Relaxed point defects in CuSi4P3 (Cm)

Each is one defect in a periodic cell, named by the atoms that it adds and removes. Nearby atoms may have rearranged, and its site needn't be the most stable one. Unless it was free, the lattice is the bulk crystal's, which may come from another functional.

One Cu vacancy (Cu7P24Si32), relaxed in r2SCAN:
63
Lattice="7.4527 0 10.5202 0.0154 7.4632 -10.5313 -0.0154 7.4632 10.5313" pbc="T T T"
P 0.031 5.59 -6.547
P 0.031 9.337 -6.547
Si 0.025 7.463 -5.261
Cu 3.686 7.463 -5.296
P 1.892 7.463 -3.955
Si 1.903 5.604 -2.632
Si 1.903 9.322 -2.632
P 0.031 5.6 -1.272
P 3.779 5.598 -1.276
P 0.031 9.327 -1.272
P 3.779 9.329 -1.276
P 0.044 1.777 -1.206
P 0.044 13.149 -1.206
Si 0.02 3.702 -0.014
Cu 3.673 3.732 -0.028
Si 3.813 7.463 0.029
Si 0.02 11.224 -0.014
Cu 3.673 11.194 -0.028
Si 1.825 7.463 1.243
P 1.875 3.725 1.312
P 5.737 7.463 1.268
P 1.875 11.202 1.312
Si 1.855 1.824 2.578
Si 1.884 5.589 2.63
Si 5.62 5.633 2.607
Si 1.884 9.337 2.63
Si 5.62 9.293 2.607
Si 1.855 13.103 2.578
P 3.731 1.85 3.966
P 0.014 5.594 3.991
P 3.754 5.603 3.983
P 0.014 9.332 3.991
P 3.754 9.323 3.983
P 3.731 13.076 3.966
Cu 7.402 3.733 5.23
Cu 3.662 7.463 5.237
Cu 7.402 11.193 5.23
Si 3.742 3.724 5.266
Si 0.011 7.463 5.286
Si 3.742 11.203 5.266
Si 1.798 3.736 6.525
Si 5.531 7.463 6.51
Si 1.798 11.191 6.525
P 5.612 3.722 6.578
P 1.877 7.463 6.59
P 5.612 11.204 6.578
Si 5.656 1.866 7.92
Si 1.853 5.602 7.921
Si 5.612 5.592 7.891
Si 1.853 9.325 7.921
Si 5.612 9.335 7.891
Si 5.656 13.06 7.92
P 3.741 5.595 9.252
P 3.741 9.331 9.252
Si 3.668 7.463 10.548
Cu 7.389 7.463 10.503
Si 1.603 7.463 11.649
Si 5.531 3.722 11.776
P 5.574 7.463 11.828
Si 5.531 11.204 11.776
Si 5.594 5.602 13.152
Si 5.594 9.324 13.152
Si 5.516 7.463 17.055
